Relaxed structures: amorphous Zn59In26Sn9Ga6 oxide

A learned potential made each cell by melting and quenching, and DFT then relaxed it at 0 K.

A cell of the glass, with its volume free (Ga3In11O55Sn4Zn26), relaxed in r2SCAN+rVV10:
99
Lattice="10.6788 0 0 0 10.6788 0 0 0 10.6788" pbc="T T T"
O 5.827 8.937 0.048
In 6.247 1.948 0.129
In 5.835 6.864 0.215
Zn 8.311 4.457 0.333
In 9.168 7.428 0.262
O 1.701 1.945 0.377
O 2.179 5.543 0.722
O 7.881 0.69 0.819
Zn 1.354 8.819 0.795
O 5.072 0.521 1.229
Zn 3.114 2.869 1.231
O 2.981 9.631 1.393
O 10.65 10.246 1.381
O 7.216 3.319 1.489
O 9.993 2.61 1.756
In 0.373 5.564 1.765
O 9.015 5.897 1.844
O 8.266 8.537 1.855
In 6.853 10.06 2.037
O 6.096 6.299 2.13
Zn 3.214 5.567 2.309
In 0.722 1.294 2.399
O 4.128 3.9 2.374
Zn 5.976 4.383 2.438
O 0.767 7.675 2.351
Zn 8.38 2.414 2.829
Sn 3.889 0.05 2.944
Zn 10.094 9.024 2.901
O 2.609 1.613 2.995
O 1.312 4.477 3.21
In 7.709 7.037 3.292
O 5.419 9.415 3.366
O 7.849 0.626 3.78
O 3.494 6.613 3.819
Zn 2.064 7.894 3.771
Zn 3.922 3.041 4.136
O 0.185 10.658 4.116
O 4.813 1.369 4.19
O 5.715 4.289 4.364
O 9.115 8.242 4.379
O 2.917 9.552 4.379
O 8.402 3.619 4.474
Ga 1.602 5.099 4.875
Zn 6.344 0.774 5.062
O 6.558 7.206 5.054
Zn 4.672 8.88 5.148
O 1.058 6.843 5.219
In 4.813 5.923 5.301
In 9.152 10.56 5.285
O 3.196 4.307 5.492
Zn 1.607 10.397 5.518
Ga 6.926 3.782 5.594
Zn 9.746 3.239 5.713
Zn 10.04 7.592 5.923
O 0.628 4.158 6.192
Zn 7.1 8.57 6.352
O 5.729 10.094 6.357
O 6.74 2.18 6.492
O 4.002 7.505 6.463
O 9.448 1.5 6.688
Zn 2.405 2.948 6.738
O 1.889 1.063 6.793
Zn 2.102 7.298 6.845
O 8.895 9.225 6.836
O 6.194 4.982 6.953
O 1.163 8.987 7.013
O 8.903 4.074 7.527
Zn 5.057 0.842 7.637
O 9.711 6.631 7.643
O 4.082 2.575 7.709
Zn 0.335 1.356 7.953
In 7.725 5.983 8.003
Sn 8.012 2.229 8.088
O 6.57 7.83 8.108
Sn 0.141 4.862 8.159
O 1.84 5.914 8.158
Zn 4.622 7.596 8.279
Zn 10.295 8.741 8.375
Zn 2.219 9.901 8.418
O 1.176 3.102 8.585
In 5.053 4.098 8.699
O 6.723 0.756 8.872
O 3.752 0.237 9.137
Zn 6.949 9.496 9.103
O 0.431 10.493 9.197
Zn 2.882 2.038 9.384
O 7.004 3.459 9.379
O 9.446 1.891 9.489
O 4.643 5.979 9.467
O 3.246 8.397 9.488
O 8.757 9.162 9.725
Zn 2.283 6.673 9.883
O 7.678 6.179 10.1
O 10.152 4.79 10.181
O 0.4 7.747 10.153
O 4.423 2.941 10.383
Sn 9.551 0.164 10.51
Zn 0.188 3.01 10.56
Ga 4.148 9.823 10.629

A cell of the glass, with its volume free (Ga2In12O55Sn4Zn26), relaxed in r2SCAN+rVV10:
99
Lattice="10.857 0 0 0 10.857 0 0 0 10.857" pbc="T T T"
In 4.822 8.245 0.148
O 9.72 4.527 0.151
Zn 10.697 6.787 0.44
Zn 5.699 5.222 0.488
O 1.384 5.621 0.571
O 5.782 10.004 0.609
O 8.095 1.978 0.729
O 9.89 10.16 0.799
O 0.688 2.032 1.002
Zn 1.68 9.137 0.983
Zn 9.794 1.231 1.06
O 6.658 6.873 1.066
Zn 4.475 2.257 1.195
Zn 0.47 4.01 1.315
O 5.848 3.641 1.549
Zn 2.925 6.281 1.502
O 3.28 8.282 1.716
Ga 7.158 2.308 2.243
O 10.091 7.597 2.248
Zn 6.226 10.087 2.405
O 2.985 2.519 2.526
O 5.761 1.14 2.582
O 1.275 10.069 2.584
In 7.824 7.096 2.718
Sn 9.895 9.645 2.719
Zn 1.459 1.269 2.751
O 9.284 0.792 2.97
O 3.872 5.474 2.956
O 7.894 9.172 3.102
O 0.422 4.547 3.197
Zn 5.658 4.47 3.425
Zn 2.508 4.212 3.546
O 7.639 3.296 3.674
Zn 10.779 6.397 3.682
In 3.068 9.277 3.677
Zn 4.333 1.755 3.788
O 5.284 8.996 3.771
Zn 9.419 4.017 3.897
O 6.372 6.222 4.088
Zn 4.646 6.986 4.132
O 8.876 5.916 4.156
O 3.45 0.26 4.521
O 0.722 1.451 4.472
O 10.174 9.829 4.71
O 4.886 3.291 4.768
O 3.008 7.578 4.839
Sn 9.643 1.032 4.961
In 6.799 9.678 5.178
O 7.59 0.778 5.405
O 0.231 7.169 5.391
O 9.895 3.074 5.548
O 2.271 4.419 5.544
Zn 6.542 2.459 5.562
Zn 1.057 2.893 5.686
Sn 7.58 6.182 5.805
O 8.15 8.201 5.896
Ga 10.022 8.559 6.015
In 1.949 6.398 6.218
O 7.1 4.166 6.38
Sn 3.695 0.275 6.499
Zn 3.765 3.379 6.471
O 5.229 9.757 6.597
O 2.175 9.92 6.84
O 9.892 0.575 6.893
O 4.992 1.709 6.9
O 5.893 6.547 6.857
O 2.288 1.837 6.962
Zn 8.914 3.826 7.018
O 8.947 5.773 7.239
Zn 0.849 0.518 7.354
O 10.717 8.621 7.747
In 5.001 8.126 7.85
Zn 6.04 4.876 7.926
O 3.105 7.041 7.859
Zn 8.402 1.15 8.003
O 4.3 4.107 8.225
O 0.922 5.697 8.181
Zn 10.129 6.815 8.252
O 9.524 2.904 8.609
In 1.995 8.826 8.601
Zn 5.054 2.22 8.829
O 6.957 2.188 8.793
O 8.386 10.42 9.053
In 2.893 5.338 9.245
O 0.965 0.013 9.298
In 0.049 4.214 9.321
O 6.354 8.173 9.429
O 3.856 9.208 9.363
O 1.905 3.506 9.645
O 6.859 5.061 9.709
In 10.069 9.485 9.693
O 9.389 7.389 9.986
In 8.037 3.399 10.114
Zn 7.583 6.857 10.068
Zn 6.929 10.069 10.053
In 1.987 1.55 10.198
O 4.026 1.612 10.347
O 0.977 8.303 10.361
O 4.126 6.186 10.719

A cell of the glass, with its volume free (Ga3In11O55Sn4Zn26), relaxed in r2SCAN+rVV10:
99
Lattice="10.5971 0 0 0 10.5971 0 0 0 10.5971" pbc="T T T"
O 10.398 4.781 0.153
O 7.73 6.502 0.246
Zn 7.209 3.399 0.293
Zn 5.842 5.988 0.345
Zn 0.425 8.488 0.453
O 6.839 9.732 0.576
O 6.061 1.737 0.702
Zn 3.295 8.413 0.976
O 2.86 4.33 1.235
Ga 7.73 0.794 1.355
O 4.744 7.285 1.443
O 3.077 1.586 1.498
Sn 9.305 5.811 1.527
O 0.316 2.165 1.625
O 5.573 4.504 1.587
Zn 4.69 2.762 1.676
O 8.188 4.166 1.779
Ga 1.897 3.002 2.032
O 10.18 7.529 1.987
O 1.857 9.417 2.001
Zn 6.109 8.503 2.1
O 8.998 10.16 2.082
Zn 4.087 5.646 2.447
In 0.233 0.295 2.764
In 3.37 0.02 2.944
O 7.606 1.859 2.923
Zn 9.363 3.057 2.93
O 10.259 4.868 3.142
O 5.325 10.023 3.078
Zn 6.735 3.899 3.202
O 2.337 6.341 3.23
Zn 1.203 7.918 3.228
O 7.296 7.459 3.279
O 5.123 2.758 3.66
O 2.079 3.378 3.839
In 8.653 8.92 3.899
Zn 6.276 1.051 4.114
O 1.895 0.682 4.186
O 10.098 1.816 4.165
O 0.068 9.239 4.209
O 5.069 5.704 4.252
Sn 1.153 5.152 4.439
O 2.997 8.736 4.585
O 7.696 4.628 4.871
Zn 3.611 6.928 4.9
Zn 4.776 9.428 5.026
In 4.016 3.68 5.123
Sn 6.794 6.498 5.099
Ga 1.108 2.117 5.193
O 7.664 10.422 5.177
O 4.804 0.678 5.4
Zn 8.968 1.191 5.619
O 0.637 6.719 5.575
O 2.853 5.269 5.698
O 8.316 7.803 5.797
In 1.504 9.718 5.751
O 0.402 3.807 5.915
O 5.651 8.047 5.912
Zn 9.197 4.294 6.239
O 0.2 0.818 6.42
O 2.609 2.431 6.391
Zn 6.807 3.746 6.718
Zn 9.902 7.422 6.828
O 8.3 2.518 6.908
O 5.033 3.116 6.925
O 6.295 5.643 6.919
In 7.123 9.312 6.975
Zn 1.894 6.297 7.059
Sn 4.158 1.255 7.196
O 0.596 8.792 7.427
O 2.841 10.366 7.364
O 9.176 5.69 7.62
O 3.301 7.457 7.57
Zn 1.378 3.266 7.709
Zn 5.055 6.868 7.854
O 5.996 0.428 8.011
In 10.538 0.136 8.368
O 8.513 10.193 8.438
O 1.46 5.058 8.488
O 6.707 7.841 8.548
Zn 7.786 1.565 8.552
Zn 7.475 5.81 8.588
In 2.4 8.854 8.774
Zn 4.94 3.679 8.893
O 0.809 2.068 9.123
O 6.909 3.902 9.073
O 3.94 1.936 9.177
Zn 10.315 5.86 9.163
O 4.564 5.509 9.463
O 9.906 7.715 9.628
In 5.37 0.286 10.016
In 8.074 8.52 9.987
O 1.025 10.102 10.009
Zn 2.343 1.038 10.205
In 2.581 5.468 10.173
O 3.686 9.816 10.261
O 8.528 1.761 10.425
O 2.06 7.431 10.408
Zn 10.202 2.817 10.473

A cell of the glass, with its volume free (Ga2In12O55Sn4Zn26), relaxed in r2SCAN+rVV10:
99
Lattice="10.7162 0 0 0 10.7162 0 0 0 10.7162" pbc="T T T"
Zn 0.167 5.624 0.045
O 3.676 1.043 0.121
O 2.489 8.571 0.094
O 10.34 9.158 0.132
Zn 5.554 0.03 0.281
O 7.264 4.393 0.436
O 9.352 6.668 0.573
Zn 2.901 2.8 0.71
Zn 0.286 0.168 0.832
O 9.186 1.158 0.967
Zn 3.026 10.151 1.021
O 4.848 8.964 1.054
Zn 6.355 3.074 1.441
O 1.513 5.74 1.437
In 3.128 7.004 1.357
O 6.25 1.142 1.589
O 7.91 9.02 1.558
O 1.407 1.788 1.656
Zn 8.395 5.415 1.73
In 10.23 2.734 1.828
Zn 9.832 8.34 1.825
O 4.375 3.247 1.94
Zn 7.923 0.176 2.02
Sn 6.296 7.815 1.975
O 4.883 6.306 2.268
Zn 4.592 1.399 2.701
O 9.743 4.482 2.869
O 10.69 10.051 2.861
O 3.285 10.679 2.933
O 7.53 6.6 3.077
O 7.048 3.631 3.216
O 2.735 7.906 3.277
In 0.814 5.516 3.406
O 10.37 7.257 3.383
In 4.464 4.627 3.527
Zn 1.751 1.315 3.573
O 5.828 8.925 3.676
Ga 4.01 9.139 3.812
O 7.893 0.665 3.913
O 10.554 2.123 3.963
O 2.471 4.51 4.058
In 0.989 8.651 4.096
Ga 6.979 2.21 4.416
Zn 8.696 7.51 4.403
O 5.198 1.815 4.487
Zn 7.193 5.156 4.495
In 9.848 0.272 4.71
Zn 9.506 3.648 4.699
Zn 6.965 9.883 4.917
O 2.483 1.791 5.291
O 5.473 4.905 5.303
O 8.765 9.153 5.371
O 0.145 4.837 5.528
O 1.104 10.121 5.507
O 3.794 9.363 5.627
O 8.447 6.103 5.717
O 7.972 3.001 5.784
In 1.88 3.644 5.918
In 4.179 0.787 6.037
O 1.016 7.353 6.032
O 6.313 0.194 6.433
O 9.645 0.713 6.773
Sn 2.239 8.84 6.868
Zn 4.999 4.11 7.011
O 3.147 4.761 7.126
Sn 10.348 6.147 7.071
Zn 9.353 2.763 7.262
Zn 9.391 9.381 7.312
Zn 6.757 1.808 7.524
O 0.649 2.844 7.487
In 7.333 6.232 7.488
In 0.875 0.715 7.576
O 4.839 2.197 7.587
O 2.866 0.051 7.672
O 6.139 7.845 7.915
Zn 6.628 9.686 7.866
O 9.14 4.745 7.965
O 9.091 7.469 8.034
O 0.599 9.277 8.017
O 3.145 7.606 8.178
O 6.168 4.813 8.41
O 8.102 2.225 8.772
Sn 2.744 5.603 8.835
O 0.819 6.241 8.913
O 8.259 9.917 8.947
Zn 3.985 1.036 8.959
O 5.285 10.195 9.22
Zn 0.758 2.958 9.484
In 4.745 8.163 9.529
O 0.358 1.043 9.64
Zn 9.073 0.808 9.701
Zn 8.437 3.951 9.653
Zn 0.96 8.418 9.681
O 2.421 3.867 9.87
In 8.471 8.183 10.105
Zn 5.909 5.437 10.241
O 4.071 6.176 10.23
O 10.167 3.802 10.683
O 6.585 7.271 10.657

A cell of the glass, with its volume free (Ga3In11O55Sn4Zn26), relaxed in r2SCAN+rVV10:
99
Lattice="10.8319 0 0 0 10.8319 0 0 0 10.8319" pbc="T T T"
In 9.8 1.419 0.001
Zn 8.223 9.183 0.228
O 10.479 5.603 0.351
O 8.582 2.945 0.546
O 3.223 3.151 0.689
In 6.84 5.781 0.75
Zn 1.006 9.383 0.893
O 8.533 0.054 1.085
Zn 1.511 2.3 1.108
O 5.634 9.895 1.145
O 0.524 0.493 1.231
Zn 1.335 6.353 1.297
Ga 3.825 10.533 1.403
O 7.772 7.78 1.5
O 6.109 2.118 1.705
Zn 9.755 4.447 1.71
O 2.823 9.115 1.788
O 5.272 6.434 1.921
Zn 6.893 0.337 2.032
Ga 4.362 2.61 2.021
O 7.772 4.705 2.239
O 0.556 7.961 2.16
Zn 7.807 2.828 2.508
O 0.394 3.273 2.519
Zn 10.035 0.2 2.644
O 3.692 0.994 2.7
In 6.059 8.271 2.761
In 9.406 7.783 2.9
O 2.393 5.97 3.036
O 9.786 5.814 3.316
O 3.909 3.744 3.389
Zn 1.957 4.037 3.426
O 8.676 1.486 3.547
Sn 4.422 5.71 3.625
In 2.376 8.199 3.591
O 6.322 10.24 3.696
O 9.374 9.635 3.81
Zn 7.804 5.415 4.088
O 4.414 7.702 4.119
Zn 10.491 2.376 4.233
O 7.546 7.407 4.192
Zn 4.708 0.249 4.277
O 0.459 0.619 4.593
O 6.031 4.862 4.56
Zn 7.981 0.034 4.666
Zn 10.673 5.254 4.786
O 9.316 3.786 5.027
O 0.884 8.042 4.986
O 1.599 3.065 5.142
O 3.214 10.036 5.097
Zn 10.716 9.749 5.246
In 2.284 1.095 5.536
O 4.48 1.717 5.58
Zn 4.988 3.684 5.648
O 3.665 5.328 5.715
Zn 7.026 8.215 5.786
O 0.755 5.488 6.329
O 7.608 9.961 6.3
Zn 2.215 4.211 6.567
Zn 4.059 9.232 6.629
O 7.642 1.84 6.898
Sn 8.689 3.556 6.88
Sn 0.864 7.36 6.88
O 5.532 7.852 6.918
Ga 4.224 6.503 6.994
O 10.473 9 7.034
O 7.614 5.13 7.143
O 2.796 7.729 7.418
In 5.51 1.564 7.452
O 1.763 0.798 7.578
O 5.065 3.506 7.673
In 8.089 0.053 8.044
O 4.599 10.573 7.981
O 10.212 3.498 8.09
Zn 0.767 2.165 8.399
O 2.222 3.888 8.447
Zn 6.383 4.801 8.533
O 4.706 5.946 8.665
O 0.135 6.794 8.674
O 9.887 0.523 8.926
Zn 6.218 7.528 8.883
In 0.042 9.502 8.949
Zn 2.796 0.077 8.99
O 7.278 9.333 9.308
O 6.558 1.096 9.384
In 0.59 4.811 9.459
O 7.593 6.415 9.748
Zn 2.98 7.636 9.688
In 3.752 4.384 9.846
O 4.73 8.373 9.829
O 1.885 9.349 9.817
Sn 5.485 10.195 9.887
Zn 9.463 6.884 10.019
O 0.572 2.712 10.291
O 5.846 4.226 10.401
O 3.878 0.475 10.547
O 2.365 5.964 10.478
O 10.032 8.681 10.613
Zn 6.793 2.566 10.672

A cell of the glass, with its volume free (Ga3In11O55Sn4Zn26), relaxed in r2SCAN+rVV10:
99
Lattice="10.6534 0 0 0 10.6534 0 0 0 10.6534" pbc="T T T"
Zn 9.204 9.797 0.016
Zn 4.621 8.032 0.084
Zn 10.579 7.149 0.167
O 6.853 5.483 0.423
O 2.657 2.466 0.491
In 1.914 9.424 0.527
O 3.654 6.178 0.731
O 8.899 7.521 0.9
Zn 6.372 10.036 0.98
Zn 8.369 1.805 1.114
Zn 5.119 4.882 1.132
O 6.296 8.104 1.121
O 10.319 2.12 1.498
O 8.178 10.53 1.459
In 10.325 4.223 1.629
O 5.05 0.598 1.826
O 0.882 7.947 1.774
O 3.656 8.624 1.87
O 2.096 0.161 2.045
O 1.584 4.826 2.044
Ga 2.663 3.309 2.129
O 7.278 2.997 2.192
In 2.33 6.725 2.534
Zn 8.13 6.799 2.477
O 4.375 3.83 2.709
Zn 5.383 7.609 2.793
Zn 0.568 1.049 2.856
O 9.342 5.305 3.042
Sn 3.656 10.187 3.191
In 5.765 2.037 3.265
Zn 10.441 8.365 3.362
Zn 8.346 10.13 3.397
O 1.685 2.561 3.547
O 6.568 6.046 3.497
Zn 7.707 4.247 3.578
O 8.487 8.234 3.769
O 3.86 6.687 3.885
O 10.327 10.33 3.855
O 5.293 9.109 4.188
O 7.181 0.739 4.257
O 0.755 6.886 4.332
O 4.106 1.171 4.381
In 4.861 5 4.542
O 2.599 9.187 4.677
Ga 2.676 2.204 5.042
O 6.075 3.38 5.004
In 10.159 5.362 5.045
Zn 7.203 7.379 5.112
O 8.779 3.714 5.166
Zn 8.2 1.894 5.464
Sn 4.1 8.091 5.588
Zn 0.143 0.1 5.694
Zn 6.303 10.37 5.729
O 3.43 3.772 5.848
Zn 1.259 8.038 5.802
O 5.429 6.561 6.022
O 8.584 6.334 6.078
O 1.683 1.203 6.188
O 7.271 8.836 6.514
O 9.356 0.885 6.602
Zn 7.841 4.607 6.709
O 2.718 7.133 6.677
Zn 2.389 5.208 6.847
In 5.231 2.762 6.924
O 0.466 5.097 6.921
O 0.047 9.023 6.92
O 6.675 1.272 7.009
O 4.629 9.501 6.983
In 8.943 7.969 7.449
O 6.258 4.38 7.835
Zn 5.188 6.003 7.9
Zn 2.015 1.724 7.965
O 8.735 3.511 8.117
Zn 6.216 9.197 8.248
In 8.412 1.368 8.341
O 3.935 2.059 8.392
O 3.441 5.247 8.546
Zn 3.537 9.804 8.515
Zn 0.394 10.061 8.528
Sn 10.332 4.625 8.758
O 8.904 6.355 8.854
O 1.146 3.173 8.973
O 5.778 7.375 9.1
O 8.009 8.987 9.224
O 2.072 0.161 9.273
O 9.982 0.749 9.584
Zn 3.206 3.598 9.581
O 2.942 8.226 9.685
In 7.218 3.89 9.793
Ga 2.676 6.39 9.776
O 5.179 10.119 9.849
O 0.921 5.863 9.867
O 7.219 1.775 10.069
O 0.178 8.927 10.085
Sn 7.487 7.173 10.202
In 4.881 1.474 10.369
O 5.11 3.516 10.407
Zn 0.769 1.868 10.46
O 9.361 4.175 10.509
